Relaxed structures from a DFT study of an O vacancy holding one H in amorphous In-Ga oxide (In:Ga = 1:2)

They can include metastable forms and reference structures, such as a clean host or a free molecule. Learned potentials proposed many of the starting structures, and made any amorphous part.

A periodic cell (Ga48HIn24O107, charge +1), relaxed in r2SCAN:
180
Lattice="12.9683 0 0 0 12.9683 0 0 0 12.9683" pbc="T T T"
O 6.535 12.544 0.033
O 10.984 10.175 0.137
In 8.769 5.888 0.222
O 6.891 4.934 0.306
In 10.374 2.97 0.484
O 10.334 7.21 0.533
O 3.531 11.228 0.614
Ga 4.443 2.502 0.704
In 3.722 5.831 0.727
Ga 4.806 12.535 0.671
O 12.19 4.961 0.78
Ga 1.298 11.69 0.798
O 9.219 11.954 0.936
Ga 8.01 0.392 0.964
O 5.364 8.983 0.985
Ga 0.876 4.195 1.136
O 1.088 9.88 1.071
O 12.45 12.25 1.146
Ga 12.658 1.143 1.201
Ga 7.128 9.639 1.245
O 1.681 0.387 1.433
O 6.086 2.203 1.579
Ga 7.136 3.73 1.614
Ga 11.738 6.585 1.565
O 9.021 4.088 1.699
Ga 11.056 11.172 1.728
O 10.907 1.546 1.843
H 8.084 6.888 1.828
O 3.055 7.544 1.872
O 3.299 2.565 2.143
O 0.488 2.676 2.105
O 2.055 5.133 2.178
O 4.86 5.257 2.378
O 6.529 11.051 2.372
O 4.533 0.055 2.471
Ga 4.392 8.566 2.539
O 8.441 9.294 2.528
O 0.073 7.324 2.59
Ga 2.819 0.896 2.743
O 7.992 0.574 2.844
Ga 0.456 9.3 2.793
O 11.634 9.709 2.894
O 10.465 6.245 3.02
Ga 8.937 7.613 3.135
Ga 1.8 6.808 3.157
O 7.006 4.16 3.411
In 8.358 11.414 3.359
O 10.414 11.87 3.39
Ga 5.107 11.518 3.461
In 3.496 4.125 3.595
O 1.181 10.985 3.574
In 10.26 1.033 3.717
In 6.138 1.428 3.662
Ga 6.105 5.863 3.681
O 5.549 7.739 3.722
O 4.05 10.062 3.675
In 9.07 4.565 3.778
Ga 0.249 2.663 3.955
O 1.689 8.501 4.007
O 12.44 1.03 4.189
O 7.938 6.429 4.299
O 2.459 0.477 4.496
O 9.922 2.912 4.544
O 12.383 4.146 4.594
O 2.448 5.721 4.647
O 4.403 2.438 4.659
Ga 11.245 6.591 4.684
O 9.985 8.024 4.848
Ga 2.318 10.055 4.792
O 5.84 12.527 4.772
In 10.927 10.068 4.867
In 0.593 12.463 4.948
O 1.822 3.117 4.987
O 5.043 5.221 5.069
O 8.881 10.581 5.186
O 7.079 2.23 5.325
O 12.908 6.557 5.319
O 9.542 0.431 5.646
Ga 0.87 4.882 5.599
In 5.294 8.62 5.59
Ga 2.97 1.72 5.836
O 10.134 5.516 5.777
In 5.608 3.475 6.072
Ga 8.739 6.841 6.107
O 3.346 9.181 6.077
O 12.458 9.19 6.078
In 10.947 3.546 6.287
Ga 3.606 5.947 6.253
O 1.535 11.119 6.271
O 11.858 11.726 6.262
O 7.423 8.208 6.409
Ga 8.28 1.504 6.46
Ga 7.863 9.993 6.533
O 6.06 10.353 6.536
Ga 0.481 7.702 6.67
Ga 10.89 0.213 6.867
In 5.443 12.299 6.873
O 11.88 1.76 6.983
O 1.878 6.36 7.01
O 4.801 7.156 6.997
O 4.381 1.128 7.112
O 3.782 4.271 7.12
O 1.697 1.132 7.235
O 0.103 4.101 7.218
O 7.677 5.732 7.199
O 9.164 2.842 7.351
Ga 0.016 10.528 7.381
O 7.325 0.278 7.521
Ga 2.956 9.72 7.772
O 3.647 11.44 7.934
Ga 0.413 2.312 8.034
O 6.137 3.231 8.049
O 9.627 7.712 7.997
O 1.242 8.99 8.066
O 8.747 10.504 8.064
O 12.504 6.878 8.152
In 6.546 7.213 8.164
Ga 2.329 12.693 8.36
In 8.005 4.152 8.479
O 10.012 12.925 8.481
In 1.156 5.319 8.708
Ga 4.613 4.5 8.757
Ga 10.78 6.538 8.798
Ga 9.992 9.358 8.798
O 11.783 9.72 8.754
Ga 8.231 12.181 8.756
O 0.774 11.712 8.874
O 10.033 4.894 8.97
In 5.096 1.537 9.098
O 3.979 8.967 9.17
O 6.208 11.676 9.187
O 1.388 3.308 9.417
O 5.847 5.73 9.392
Ga 0.019 8.33 9.512
O 12.541 1.443 9.609
O 3.13 5.428 9.611
O 6.741 8.745 9.626
Ga 5.4 10.069 9.603
O 3.263 0.465 9.824
Ga 10.891 0.672 9.937
O 4.528 3.222 10.088
O 1.184 7.006 10.283
O 9.801 2.113 10.447
In 3.341 7.342 10.432
O 7.636 3.82 10.531
Ga 10.382 3.926 10.48
O 11.474 7.168 10.452
O 6.533 1.082 10.563
O 12.232 4.181 10.61
O 9.558 9.278 10.631
Ga 0.08 11.45 10.605
O 8.357 12.157 10.647
O 11.339 12.133 10.914
Ga 0.143 2.535 11.004
O 0.157 9.596 11.035
Ga 7.975 2.126 11.133
In 2.845 3.787 11.088
Ga 7.838 8.55 11.124
Ga 6.515 12.229 11.106
In 6.196 5.288 11.391
O 5.252 10.696 11.366
Ga 2.597 0.536 11.546
O 7.852 6.792 11.493
In 12.848 5.833 11.721
O 1.759 2.132 11.827
O 1.388 12.093 11.846
O 4.579 6.593 11.938
O 2.888 8.808 11.944
In 11.077 8.467 12.049
In 9.594 11.179 11.973
O 9.932 4.497 12.122
O 1.635 4.872 12.48
Ga 1.15 8.892 12.502
O 7.801 9.75 12.524
O 12.152 2.075 12.57
O 4.079 0.949 12.654
O 4.282 3.996 12.691
Ga 4.24 9.811 12.665
O 8.471 1.843 12.893
O 12.909 7.566 12.865

A periodic cell (Ga48HIn24O107, charge +1), relaxed in HSE06:
180
Lattice="12.9683 0 0 0 12.9683 0 0 0 12.9683" pbc="T T T"
O 6.514 12.545 0.019
O 10.979 10.174 0.125
In 8.775 5.875 0.246
O 6.885 4.939 0.302
In 10.314 2.92 0.474
O 10.338 7.201 0.534
O 3.53 11.233 0.583
Ga 4.422 2.503 0.728
In 3.75 5.82 0.746
Ga 4.788 12.543 0.654
O 12.209 4.997 0.771
Ga 1.279 11.705 0.78
O 9.217 11.953 0.91
Ga 7.989 0.367 0.96
O 5.368 8.993 0.994
Ga 0.872 4.214 1.138
O 1.086 9.897 1.057
O 12.439 12.265 1.131
Ga 12.644 1.158 1.192
Ga 7.137 9.632 1.243
O 1.666 0.382 1.45
O 6.065 2.224 1.61
Ga 7.098 3.758 1.633
Ga 11.742 6.593 1.571
O 8.996 4.072 1.699
Ga 11.06 11.175 1.716
H 8.091 6.857 1.848
O 10.901 1.552 1.851
O 3.087 7.523 1.89
O 0.475 2.688 2.093
O 3.293 2.55 2.173
O 2.065 5.132 2.179
O 4.866 5.238 2.399
O 6.549 11.035 2.388
O 4.527 0.039 2.458
Ga 4.41 8.562 2.549
O 8.444 9.273 2.525
O 0.093 7.337 2.57
Ga 2.818 0.877 2.749
O 7.967 0.546 2.835
Ga 0.473 9.303 2.782
O 11.656 9.736 2.902
O 10.475 6.242 3.028
Ga 1.811 6.806 3.156
Ga 8.944 7.606 3.156
In 8.375 11.396 3.35
O 7.016 4.183 3.426
O 10.405 11.876 3.365
Ga 5.115 11.514 3.451
In 3.491 4.117 3.605
O 1.2 10.976 3.568
In 10.265 1.028 3.715
In 6.133 1.415 3.672
Ga 6.102 5.859 3.711
O 5.551 7.732 3.743
O 4.061 10.06 3.666
In 9.072 4.566 3.762
Ga 0.25 2.652 3.943
O 1.697 8.499 4.002
O 12.439 1.022 4.192
O 7.949 6.428 4.317
O 2.443 0.474 4.498
O 9.91 2.91 4.522
O 12.374 4.123 4.597
O 4.391 2.435 4.677
O 2.438 5.705 4.656
Ga 11.241 6.574 4.7
Ga 2.327 10.048 4.791
O 5.792 12.542 4.771
O 9.998 8.014 4.851
In 10.94 10.051 4.865
In 0.587 12.442 4.917
O 1.815 3.108 4.971
O 5.036 5.202 5.084
O 8.906 10.57 5.173
O 7.057 2.221 5.332
O 12.906 6.544 5.324
O 9.556 0.447 5.642
Ga 0.862 4.863 5.582
In 5.307 8.63 5.595
Ga 2.959 1.709 5.836
O 10.134 5.501 5.781
In 5.585 3.457 6.088
Ga 8.746 6.832 6.122
O 3.371 9.206 6.079
O 12.46 9.186 6.077
O 1.526 11.119 6.249
In 10.935 3.525 6.256
Ga 3.607 5.949 6.259
O 11.863 11.73 6.251
O 7.437 8.208 6.426
Ga 8.273 1.497 6.453
Ga 7.887 9.988 6.523
O 6.092 10.367 6.482
Ga 0.478 7.698 6.673
Ga 10.902 0.219 6.86
In 5.446 12.291 6.873
O 11.88 1.776 6.987
O 1.899 6.403 7.019
O 4.819 7.16 6.978
O 4.386 1.115 7.126
O 3.784 4.29 7.142
O 0.136 4.113 7.208
O 7.697 5.742 7.235
O 1.714 1.162 7.259
O 9.154 2.845 7.332
Ga 0.025 10.53 7.37
O 7.336 0.25 7.503
Ga 2.963 9.718 7.777
O 3.639 11.443 7.919
Ga 0.415 2.338 8.039
O 9.661 7.708 7.994
O 6.131 3.242 8.054
O 1.246 9.006 8.059
O 8.766 10.496 8.055
O 12.517 6.875 8.161
In 6.541 7.205 8.159
Ga 2.335 12.701 8.359
In 8.012 4.14 8.474
O 10.016 12.936 8.47
In 1.185 5.34 8.69
O 11.793 9.72 8.746
Ga 8.241 12.169 8.745
Ga 4.613 4.506 8.777
Ga 10.796 6.533 8.81
Ga 10.007 9.35 8.797
O 0.774 11.729 8.863
O 10.022 4.905 9.002
In 5.077 1.545 9.102
O 3.983 8.961 9.176
O 6.215 11.643 9.178
O 1.358 3.352 9.431
O 5.834 5.747 9.404
Ga 0.028 8.341 9.511
O 12.524 1.478 9.609
O 3.131 5.438 9.629
O 6.748 8.718 9.632
Ga 5.414 10.044 9.615
O 3.264 0.457 9.828
Ga 10.886 0.687 9.926
O 4.493 3.213 10.082
O 1.194 7.019 10.278
O 9.786 2.118 10.444
O 6.533 1.066 10.532
O 7.613 3.817 10.516
Ga 10.372 3.932 10.502
O 11.487 7.186 10.452
In 3.344 7.34 10.451
O 9.567 9.274 10.63
Ga 0.08 11.462 10.589
O 8.356 12.135 10.635
O 12.208 4.2 10.653
O 11.339 12.144 10.895
Ga 0.12 2.558 11.012
O 0.179 9.616 11.017
Ga 7.956 2.128 11.121
In 2.833 3.798 11.097
Ga 7.853 8.551 11.126
Ga 6.518 12.217 11.089
In 6.233 5.339 11.389
O 5.267 10.678 11.366
Ga 2.586 0.552 11.539
O 7.871 6.803 11.525
In 12.872 5.853 11.719
O 1.74 2.14 11.807
O 1.376 12.114 11.838
O 4.579 6.581 11.949
O 2.896 8.8 11.956
In 9.605 11.183 11.96
O 9.887 4.46 12.145
In 11.07 8.459 12.058
O 1.625 4.871 12.477
Ga 1.151 8.913 12.486
O 7.809 9.743 12.525
O 12.121 2.075 12.569
O 4.056 0.964 12.663
O 4.244 3.987 12.715
Ga 4.246 9.81 12.666
O 12.908 7.591 12.843
O 8.447 1.81 12.876

A periodic cell (Ga48In24O108), relaxed in r2SCAN:
180
Lattice="12.9683 0 0 0 12.9683 0 0 0 12.9683" pbc="T T T"
O 11.022 10.179 0.13
O 6.55 12.542 0.053
O 6.884 4.8 0.218
In 8.651 5.962 0.255
In 10.38 3.06 0.518
O 10.321 7.182 0.527
O 3.542 11.207 0.589
Ga 4.44 2.49 0.724
In 3.735 5.846 0.716
Ga 4.815 12.506 0.669
O 12.173 4.946 0.803
Ga 1.296 11.692 0.804
O 9.282 12.008 0.918
Ga 8.029 0.399 0.962
O 5.341 8.906 0.964
Ga 0.876 4.191 1.125
O 1.088 9.881 1.069
Ga 12.625 1.156 1.205
O 12.453 12.268 1.165
Ga 7.266 9.112 1.339
O 1.717 0.37 1.445
O 6.077 2.204 1.616
Ga 7.125 3.733 1.631
Ga 11.715 6.58 1.573
O 9.002 4.163 1.722
O 7.672 7.232 1.748
Ga 11.055 11.166 1.734
O 10.889 1.598 1.856
O 3.039 7.538 1.876
O 0.498 2.665 2.093
O 3.323 2.531 2.184
O 2.065 5.12 2.163
O 4.878 5.264 2.342
O 4.576 0.001 2.478
Ga 4.376 8.59 2.525
O 8.775 9.394 2.525
O 6.551 10.754 2.474
O 0.069 7.315 2.582
O 7.96 0.52 2.839
Ga 2.853 0.849 2.761
Ga 0.467 9.303 2.797
O 11.662 9.725 2.911
O 10.442 6.295 3.031
Ga 1.795 6.803 3.147
Ga 8.949 7.663 3.149
In 8.375 11.356 3.292
O 6.999 4.206 3.421
O 10.432 11.887 3.395
Ga 5.176 11.445 3.46
In 3.532 4.137 3.583
Ga 6.151 5.956 3.586
O 1.188 10.995 3.578
In 10.258 1.026 3.723
In 6.119 1.385 3.675
O 5.519 7.781 3.735
O 4.003 10.071 3.669
In 9.059 4.589 3.805
Ga 0.274 2.658 3.946
O 1.677 8.496 4.017
O 12.448 1.034 4.19
O 7.97 6.462 4.319
O 2.477 0.485 4.52
O 9.923 2.918 4.527
O 12.396 4.139 4.579
O 2.447 5.72 4.632
O 4.428 2.464 4.689
Ga 11.244 6.607 4.699
Ga 2.324 10.058 4.787
O 5.806 12.513 4.79
O 10.012 8.035 4.933
In 10.92 10.081 4.868
O 1.833 3.123 4.987
O 5.063 5.292 5.011
In 0.603 12.47 4.954
O 8.885 10.617 5.197
O 7.098 2.23 5.3
O 12.91 6.552 5.317
Ga 0.878 4.878 5.587
In 5.291 8.627 5.604
O 9.555 0.445 5.661
Ga 2.994 1.744 5.85
O 10.146 5.505 5.781
In 5.686 3.574 6.004
Ga 8.757 6.863 6.11
O 3.34 9.181 6.086
O 12.474 9.205 6.075
Ga 3.616 5.968 6.222
In 10.956 3.54 6.267
O 1.545 11.128 6.277
O 11.865 11.74 6.278
O 7.427 8.222 6.415
Ga 8.276 1.504 6.459
Ga 7.868 10.009 6.528
O 6.058 10.349 6.564
Ga 0.485 7.711 6.66
Ga 10.89 0.218 6.888
In 5.435 12.292 6.884
O 11.88 1.766 6.994
O 1.887 6.376 6.998
O 4.803 7.16 7.008
O 4.353 1.095 7.146
O 3.803 4.284 7.068
O 1.698 1.15 7.246
O 0.113 4.106 7.21
O 7.677 5.732 7.172
O 9.167 2.846 7.335
Ga 0.022 10.538 7.384
O 7.322 0.288 7.53
Ga 2.95 9.723 7.779
Ga 0.409 2.318 8.045
O 6.137 3.233 7.997
O 9.616 7.71 8.013
O 3.645 11.433 7.96
O 12.498 6.883 8.143
O 1.24 8.993 8.073
O 8.745 10.51 8.072
In 6.562 7.221 8.16
Ga 2.344 12.711 8.367
In 8.007 4.154 8.455
O 10.004 12.937 8.5
Ga 4.608 4.502 8.715
In 1.153 5.335 8.694
Ga 10.778 6.537 8.802
Ga 9.987 9.361 8.806
O 11.779 9.723 8.751
Ga 8.224 12.183 8.768
O 0.78 11.723 8.879
O 10.024 4.898 8.978
In 5.122 1.547 9.092
O 3.979 8.968 9.171
O 6.202 11.691 9.184
O 1.37 3.328 9.425
O 5.853 5.716 9.35
Ga 0.014 8.335 9.513
O 12.537 1.445 9.622
O 3.129 5.427 9.582
O 6.743 8.755 9.62
Ga 5.401 10.077 9.594
O 3.272 0.479 9.837
Ga 10.887 0.671 9.964
O 4.544 3.243 10.072
O 1.179 7.001 10.273
O 11.475 7.178 10.449
In 3.333 7.341 10.419
O 9.798 2.114 10.468
O 7.643 3.801 10.49
Ga 10.337 3.945 10.51
O 6.54 1.082 10.578
O 12.196 4.18 10.623
O 9.553 9.269 10.634
Ga 0.075 11.453 10.608
O 8.345 12.123 10.662
O 11.331 12.121 10.921
Ga 0.129 2.547 11.016
O 0.174 9.598 11.027
In 2.843 3.787 11.075
Ga 7.824 8.532 11.132
Ga 6.511 12.226 11.123
Ga 7.977 2.134 11.158
In 6.193 5.256 11.341
O 7.829 6.757 11.422
O 5.277 10.687 11.363
Ga 2.599 0.535 11.559
In 12.825 5.834 11.716
O 1.753 2.131 11.819
O 4.569 6.549 11.899
O 2.899 8.796 11.945
O 1.381 12.1 11.853
In 9.559 11.132 12.004
O 9.886 4.548 12.139
In 11.06 8.456 12.065
O 1.598 4.861 12.456
Ga 1.157 8.891 12.498
O 12.136 2.098 12.582
O 7.836 9.629 12.6
O 4.086 0.937 12.666
O 4.222 3.972 12.709
Ga 4.282 9.783 12.672
O 8.463 1.879 12.922
O 12.906 7.566 12.857

A periodic cell (Ga48In24O108), relaxed in HSE06:
180
Lattice="12.9683 0 0 0 12.9683 0 0 0 12.9683" pbc="T T T"
O 6.533 12.547 0.034
O 11.021 10.182 0.118
O 6.868 4.825 0.22
In 8.663 5.955 0.272
In 10.306 3.013 0.506
O 10.337 7.17 0.517
O 3.558 11.205 0.566
Ga 4.415 2.488 0.748
In 3.779 5.834 0.74
Ga 4.804 12.514 0.656
O 12.192 4.978 0.794
Ga 1.262 11.709 0.791
O 9.29 12.013 0.883
Ga 8.014 0.374 0.952
O 5.363 8.912 0.976
Ga 0.873 4.208 1.125
O 1.086 9.898 1.054
Ga 12.6 1.178 1.192
O 12.435 12.29 1.16
Ga 7.295 9.109 1.332
O 1.71 0.36 1.457
O 6.054 2.234 1.643
Ga 11.721 6.582 1.578
Ga 7.066 3.783 1.655
O 8.968 4.16 1.719
O 7.705 7.242 1.741
Ga 11.046 11.174 1.722
O 10.875 1.611 1.863
O 3.084 7.513 1.898
O 0.485 2.674 2.08
O 3.31 2.514 2.212
O 2.077 5.119 2.161
O 4.894 5.229 2.371
Ga 4.408 8.582 2.535
O 8.783 9.391 2.538
O 6.567 10.744 2.499
O 4.574 12.958 2.468
O 0.089 7.329 2.558
O 7.928 0.491 2.823
Ga 2.853 0.827 2.767
Ga 0.479 9.305 2.784
O 11.681 9.757 2.92
O 10.449 6.295 3.034
Ga 1.808 6.802 3.143
Ga 8.949 7.658 3.158
In 8.379 11.345 3.306
O 7.009 4.218 3.449
O 10.412 11.896 3.373
Ga 5.181 11.444 3.454
In 3.517 4.122 3.594
Ga 6.138 5.934 3.647
O 1.208 10.984 3.566
In 10.268 1.022 3.722
In 6.115 1.375 3.678
O 4.02 10.061 3.666
In 9.061 4.588 3.788
O 5.519 7.758 3.764
Ga 0.274 2.647 3.933
O 1.683 8.493 4.008
O 12.448 1.026 4.191
O 7.976 6.459 4.327
O 2.456 0.477 4.521
O 9.909 2.915 4.506
O 12.387 4.116 4.583
O 2.437 5.703 4.638
O 4.407 2.449 4.701
Ga 11.235 6.59 4.711
Ga 2.334 10.049 4.782
O 5.763 12.524 4.789
O 10.016 8.021 4.936
In 10.927 10.06 4.864
In 0.593 12.443 4.918
O 1.823 3.111 4.973
O 5.048 5.252 5.04
O 8.912 10.607 5.198
O 7.068 2.213 5.311
O 12.904 6.541 5.319
Ga 0.869 4.862 5.574
In 5.298 8.639 5.609
O 9.569 0.462 5.656
Ga 2.976 1.725 5.85
O 10.14 5.486 5.775
In 5.64 3.525 6.035
Ga 8.761 6.857 6.118
O 3.36 9.202 6.087
O 12.467 9.198 6.075
In 10.945 3.519 6.237
Ga 3.613 5.963 6.233
O 1.532 11.121 6.249
O 11.871 11.743 6.265
O 7.438 8.221 6.429
Ga 8.27 1.496 6.451
Ga 7.888 10.002 6.527
O 6.086 10.363 6.517
Ga 0.477 7.705 6.662
Ga 10.903 0.223 6.88
In 5.439 12.288 6.885
O 11.881 1.781 6.996
O 1.899 6.408 7
O 4.818 7.161 6.986
O 3.794 4.296 7.1
O 4.367 1.092 7.156
O 0.14 4.116 7.202
O 7.703 5.748 7.212
O 1.716 1.179 7.274
O 9.156 2.851 7.315
Ga 0.03 10.538 7.371
O 7.335 0.26 7.512
Ga 2.956 9.723 7.782
O 3.632 11.441 7.938
Ga 0.411 2.345 8.05
O 6.131 3.245 8.013
O 9.653 7.711 8.01
O 1.243 9.007 8.063
O 8.762 10.502 8.068
O 12.511 6.88 8.151
In 6.554 7.213 8.152
Ga 2.345 12.718 8.372
In 8.015 4.144 8.45
O 10.01 12.947 8.488
Ga 4.604 4.507 8.742
In 1.18 5.355 8.68
O 11.792 9.727 8.744
Ga 10.792 6.535 8.815
Ga 10.006 9.357 8.804
Ga 8.235 12.173 8.756
O 0.781 11.738 8.868
O 10.014 4.91 9.006
In 5.096 1.553 9.102
O 3.985 8.964 9.175
O 6.205 11.661 9.173
O 1.342 3.37 9.439
O 5.836 5.736 9.363
Ga 0.026 8.346 9.511
O 12.521 1.482 9.62
O 3.13 5.437 9.603
O 6.753 8.729 9.622
Ga 5.418 10.051 9.605
O 3.272 0.467 9.847
Ga 10.884 0.689 9.951
O 4.505 3.232 10.071
O 1.191 7.014 10.266
O 11.49 7.198 10.449
In 3.338 7.34 10.439
O 6.541 1.066 10.545
O 9.782 2.121 10.459
O 7.619 3.801 10.477
Ga 10.331 3.951 10.527
O 9.569 9.269 10.631
Ga 0.078 11.464 10.592
O 8.346 12.104 10.646
O 12.175 4.202 10.66
O 11.335 12.136 10.899
Ga 0.106 2.571 11.024
O 0.203 9.619 11.008
Ga 7.959 2.136 11.142
In 2.829 3.797 11.088
Ga 7.847 8.537 11.128
Ga 6.517 12.214 11.105
In 6.234 5.312 11.338
O 7.856 6.769 11.444
O 5.303 10.665 11.363
Ga 2.587 0.548 11.56
In 12.848 5.855 11.717
O 1.733 2.136 11.801
O 1.367 12.116 11.849
O 4.572 6.537 11.912
O 2.916 8.791 11.957
In 9.579 11.141 11.984
In 11.064 8.453 12.073
O 9.843 4.514 12.156
O 1.583 4.852 12.449
Ga 1.168 8.914 12.481
O 12.099 2.101 12.576
O 7.854 9.626 12.596
O 4.065 0.948 12.677
O 4.18 3.963 12.739
Ga 4.303 9.778 12.678
O 12.917 7.593 12.832
O 8.443 1.847 12.899

A periodic cell (Ga48HIn24O107, charge -1), relaxed in r2SCAN:
180
Lattice="12.9683 0 0 0 12.9683 0 0 0 12.9683" pbc="T T T"
O 6.326 12.478 0.085
O 6.86 4.809 0.243
In 8.689 5.882 0.184
O 10.906 10.221 0.197
In 10.29 2.876 0.428
O 3.337 11.23 0.632
Ga 4.447 2.499 0.731
In 3.807 5.841 0.728
O 10.362 7.021 0.747
Ga 4.604 12.541 0.675
O 12.278 4.938 0.782
Ga 1.359 11.703 0.774
O 5.374 9.261 0.891
Ga 7.136 10.243 0.903
O 8.704 11.756 0.871
Ga 7.775 0.415 0.998
Ga 0.962 4.205 1.134
O 1.006 9.897 1.078
O 12.492 12.243 1.093
Ga 12.677 1.154 1.178
O 1.654 0.419 1.456
O 6.11 2.146 1.583
Ga 7.105 3.733 1.655
O 8.986 4.006 1.675
Ga 11.782 6.449 1.746
O 10.924 1.516 1.811
Ga 11.298 11.043 1.8
O 3.222 7.548 1.91
O 0.516 2.69 2.105
O 3.335 2.582 2.19
O 2.153 5.136 2.188
O 8.263 9.34 2.163
Ga 8.144 7.512 2.332
O 4.946 5.187 2.358
O 4.447 0.053 2.472
O 0.236 7.305 2.524
Ga 4.54 8.681 2.469
O 6.489 11.169 2.474
Ga 2.784 0.932 2.768
Ga 0.556 9.238 2.824
O 8.001 0.584 2.866
O 11.732 9.646 3.004
O 10.737 5.959 3.19
Ga 1.929 6.81 3.168
In 8.436 11.301 3.211
O 10.432 11.867 3.223
O 7.04 4.117 3.47
Ga 5.072 11.587 3.534
In 3.541 4.139 3.636
O 1.237 10.955 3.605
In 10.216 0.991 3.667
In 6.171 1.453 3.715
In 9.167 4.583 3.712
Ga 6.157 5.867 3.65
O 5.642 7.785 3.662
O 4.087 10.074 3.711
Ga 0.255 2.607 3.949
O 1.793 8.478 4.034
O 12.437 0.973 4.149
O 7.988 6.495 4.128
O 2.453 0.509 4.515
O 9.879 2.844 4.503
O 4.447 2.488 4.735
O 12.375 4.035 4.663
O 2.467 5.714 4.705
Ga 11.249 6.491 4.846
Ga 2.366 10.048 4.843
O 5.683 12.657 4.841
In 0.61 12.441 4.948
O 1.843 3.111 4.959
O 5.065 5.3 5.043
In 10.985 9.876 4.973
O 8.954 10.466 5.046
O 10.188 7.928 5.347
O 7.1 2.217 5.385
O 12.951 6.479 5.403
O 9.546 0.373 5.64
Ga 0.875 4.801 5.591
In 5.336 8.608 5.569
O 10.057 5.365 5.787
Ga 3.012 1.733 5.857
Ga 8.703 6.817 5.938
In 5.725 3.607 6.046
O 12.701 9.207 6.037
O 3.396 9.185 6.129
O 11.889 11.67 6.242
In 10.891 3.451 6.252
Ga 3.616 6.005 6.301
O 1.632 11.201 6.308
O 7.442 8.204 6.377
Ga 7.932 9.982 6.444
O 6.142 10.392 6.378
Ga 8.291 1.446 6.489
Ga 0.519 7.672 6.729
Ga 10.921 0.164 6.835
In 5.457 12.261 6.92
O 11.901 1.728 6.96
O 4.883 7.165 7.009
O 3.816 4.297 7.087
O 7.641 5.675 7.059
O 1.95 6.462 7.13
O 4.293 1.014 7.205
O 1.699 1.162 7.217
O 0.179 4.094 7.243
O 9.164 2.776 7.4
Ga 0.106 10.533 7.402
O 7.317 0.246 7.563
Ga 3.003 9.659 7.847
Ga 0.431 2.318 8.035
O 6.122 3.171 8.021
O 8.814 10.542 7.955
O 3.72 11.374 8.035
O 1.269 9.019 8.149
O 12.442 6.902 8.195
In 6.682 7.206 8.176
O 9.452 7.717 8.256
Ga 2.4 12.701 8.291
In 7.979 4.15 8.456
O 10.056 12.904 8.453
Ga 4.615 4.496 8.734
In 1.129 5.344 8.744
O 11.789 9.713 8.681
Ga 9.99 9.396 8.811
O 0.8 11.767 8.844
Ga 8.258 12.152 8.778
Ga 10.708 6.573 8.892
O 9.981 4.905 8.991
In 5.093 1.538 9.137
O 4.003 8.871 9.214
O 5.963 5.627 9.297
O 6.387 11.497 9.262
O 1.388 3.334 9.457
O 12.553 1.477 9.593
O 3.149 5.436 9.599
Ga 12.929 8.353 9.566
O 6.762 8.67 9.684
Ga 5.421 9.971 9.684
O 3.22 0.537 9.793
Ga 10.909 0.682 9.904
O 4.556 3.26 10.111
O 1.131 6.986 10.305
O 9.838 2.094 10.467
O 7.654 3.656 10.49
Ga 10.327 3.924 10.489
O 11.403 7.232 10.529
In 3.286 7.319 10.483
O 6.415 0.954 10.631
O 12.194 4.224 10.61
O 9.586 9.492 10.613
Ga 0.123 11.49 10.574
O 8.466 12.452 10.65
O 11.39 12.175 10.912
Ga 0.119 2.588 10.996
O 0.204 9.663 10.988
Ga 7.972 1.92 11.056
In 2.845 3.822 11.096
Ga 7.921 8.547 11.208
Ga 6.566 12.026 11.168
In 6.218 5.192 11.314
O 4.888 10.818 11.262
O 7.82 6.68 11.356
Ga 2.557 0.604 11.498
In 12.787 5.863 11.783
O 1.39 12.152 11.825
O 1.724 2.19 11.853
O 4.615 6.545 11.899
In 9.637 11.288 11.929
O 2.795 8.719 12.028
O 7.378 10.247 12.008
O 9.926 4.49 12.144
In 10.791 8.39 12.233
O 12.127 2.057 12.542
O 1.663 4.944 12.476
Ga 1.028 8.912 12.5
H 8.829 8.448 12.639
Ga 4.096 9.853 12.618
O 3.989 0.991 12.668
O 4.252 3.976 12.717
O 8.447 1.705 12.844
O 12.767 7.637 12.85
